Relaxed structures: Fd-3m Ge(100) on Cmce LaOS(201)

3 cells of Ge(100) on 1 of LaOS(201), with [001] along [010]; the film is strained by +4.8% and +4.4% in the plane and −4.2% along its normal. The learned potential PET-MAD placed the film on the substrate, for up to three pairs of terminations. DFT then relaxed up to 6 Å on each side of the interface, with the rest of the substrate held and the rest of the film rigid, and the same atoms of each slab alone.

The interface (Ge48H6La18O18S18), relaxed in r2SCAN+rVV10:
108
Lattice="5.9275 0 0 -2.9637 8.8638 0 0 0 56" pbc="T T F"
S 4.667 0.843 6.894
O 1.775 4.88 6.991
La 0.291 3.347 7.392
S 0.141 0.544 8.419
La 2.875 5.381 8.777
O 4.566 3.624 9.014
O 1.632 3.463 9.279
La 3.195 1.593 9.444
S 0.786 7.49 9.656
S -0.757 6.521 10.729
La 0.094 3.405 11.056
O 1.579 1.47 11.286
O 4.525 1.611 11.374
La 2.972 8.54 11.642
S 2.227 5.52 11.858
S 3.703 4.492 12.968
La 2.964 1.43 13.202
O -1.514 8.43 13.518
O 1.45 8.43 13.518
La 0 6.566 13.834
S 0.739 3.503 14.069
S -0.739 2.513 15.171
La 2.964 8.315 15.405
O -1.45 6.451 15.722
O 1.514 6.451 15.722
La 2.964 4.587 16.038
S 2.224 1.524 16.272
S 3.703 0.535 17.374
La 0 6.336 17.609
O 1.45 4.472 17.925
O 4.413 4.472 17.925
La 0 2.608 18.241
S -2.224 8.409 18.475
S 2.224 7.42 19.577
La 2.964 4.357 19.812
O 1.514 2.494 20.128
O 4.478 2.494 20.128
La 2.964 0.629 20.444
S -0.739 6.431 20.679
S 0.694 5.435 21.846
La 0.016 2.383 22.017
O 1.474 0.509 22.346
O 4.416 0.474 22.354
La 2.99 7.486 22.626
S 3.737 4.442 22.917
S 2.148 3.499 23.915
La 3.013 0.443 24.216
O -1.362 7.426 24.478
O 1.613 7.334 24.605
La -0.035 5.512 24.913
S -0.753 2.504 24.999
S 0.66 1.609 26.246
La 3.138 7.503 26.355
O -1.679 5.511 26.573
Ge 2.88 4.472 27.369
Ge 0.463 8.329 27.771
Ge 5.431 1.279 28.253
Ge 1.652 6.318 29.018
Ge 4.379 3.376 29.119
Ge 1.614 0.316 29.319
Ge 0.107 4.837 30.392
Ge 3.011 1.913 30.614
Ge 3.08 7.651 30.587
Ge 4.551 0.369 31.88
Ge 1.528 3.39 31.897
Ge -1.339 6.232 31.903
Ge 0.099 1.854 33.257
Ge 3.062 4.809 33.257
Ge 0.099 7.763 33.257
Ge 1.581 0.377 34.612
Ge 4.544 3.331 34.612
Ge 1.581 6.286 34.612
Ge 3.062 1.854 35.968
Ge 0.099 4.809 35.968
Ge 3.062 7.763 35.968
Ge 4.544 0.377 37.324
Ge 1.581 3.331 37.324
Ge -1.383 6.286 37.324
Ge 0.099 1.854 38.68
Ge 3.062 4.809 38.68
Ge 0.099 7.763 38.68
Ge 1.581 0.377 40.036
Ge 4.544 3.331 40.036
Ge 1.581 6.286 40.036
Ge 3.062 1.854 41.392
Ge 0.099 4.809 41.392
Ge 3.062 7.763 41.392
Ge 4.544 0.377 42.748
Ge 1.581 3.331 42.748
Ge -1.383 6.286 42.748
Ge 0.098 1.856 44.108
Ge 3.062 4.81 44.108
Ge 0.098 7.765 44.108
Ge 1.58 0.378 45.476
Ge 4.544 3.332 45.476
Ge 1.58 6.287 45.476
Ge 3.059 1.858 46.828
Ge 0.095 4.812 46.828
Ge 3.059 7.767 46.828
Ge 4.549 0.388 48.148
Ge 1.586 3.342 48.148
Ge -1.378 6.297 48.148
H 5.41 1.251 49.063
H 0.745 2.489 49.092
H 2.446 4.205 49.063
H 3.709 5.444 49.092
H -0.517 7.16 49.063
H 0.745 8.399 49.092

The strained slab of Fd-3m Ge(100) alone (Ge48H6), relaxed in r2SCAN+rVV10:
54
Lattice="5.9275 0 0 -2.9637 8.8638 0 0 0 34.56" pbc="T T F"
Ge 0.624 2.319 6.58
Ge -0.623 7.103 6.956
Ge 2.323 4.049 7.37
Ge 1.693 0.431 7.965
Ge 4.631 3.257 8.012
Ge 1.519 6.344 7.982
Ge 3.105 7.767 9.356
Ge 3.139 1.786 9.452
Ge 0.013 4.833 9.456
Ge 4.615 0.356 10.82
Ge 1.61 3.326 10.768
Ge -1.392 6.332 10.821
Ge 0.132 1.855 12.168
Ge 3.096 4.81 12.168
Ge 0.132 7.764 12.168
Ge 1.614 0.378 13.524
Ge 4.578 3.333 13.524
Ge 1.614 6.287 13.524
Ge 3.096 1.855 14.88
Ge 0.132 4.81 14.88
Ge 3.096 7.764 14.88
Ge 4.578 0.378 16.236
Ge 1.614 3.333 16.236
Ge -1.35 6.287 16.236
Ge 0.132 1.855 17.591
Ge 3.096 4.81 17.591
Ge 0.132 7.764 17.591
Ge 1.614 0.378 18.947
Ge 4.578 3.333 18.947
Ge 1.614 6.287 18.947
Ge 3.096 1.855 20.303
Ge 0.132 4.81 20.303
Ge 3.096 7.764 20.303
Ge 4.578 0.378 21.659
Ge 1.614 3.333 21.659
Ge -1.35 6.287 21.659
Ge 0.132 1.857 23.02
Ge 3.096 4.811 23.02
Ge 0.132 7.766 23.02
Ge 1.613 0.379 24.387
Ge 4.577 3.334 24.387
Ge 1.613 6.288 24.387
Ge 3.092 1.859 25.739
Ge 0.129 4.814 25.739
Ge 3.092 7.768 25.739
Ge 4.583 0.389 27.06
Ge 1.619 3.343 27.06
Ge -1.345 6.298 27.06
H 5.444 1.252 27.975
H 0.779 2.491 28.003
H 2.48 4.207 27.975
H 3.742 5.445 28.003
H -0.484 7.161 27.975
H 0.779 8.4 28.003
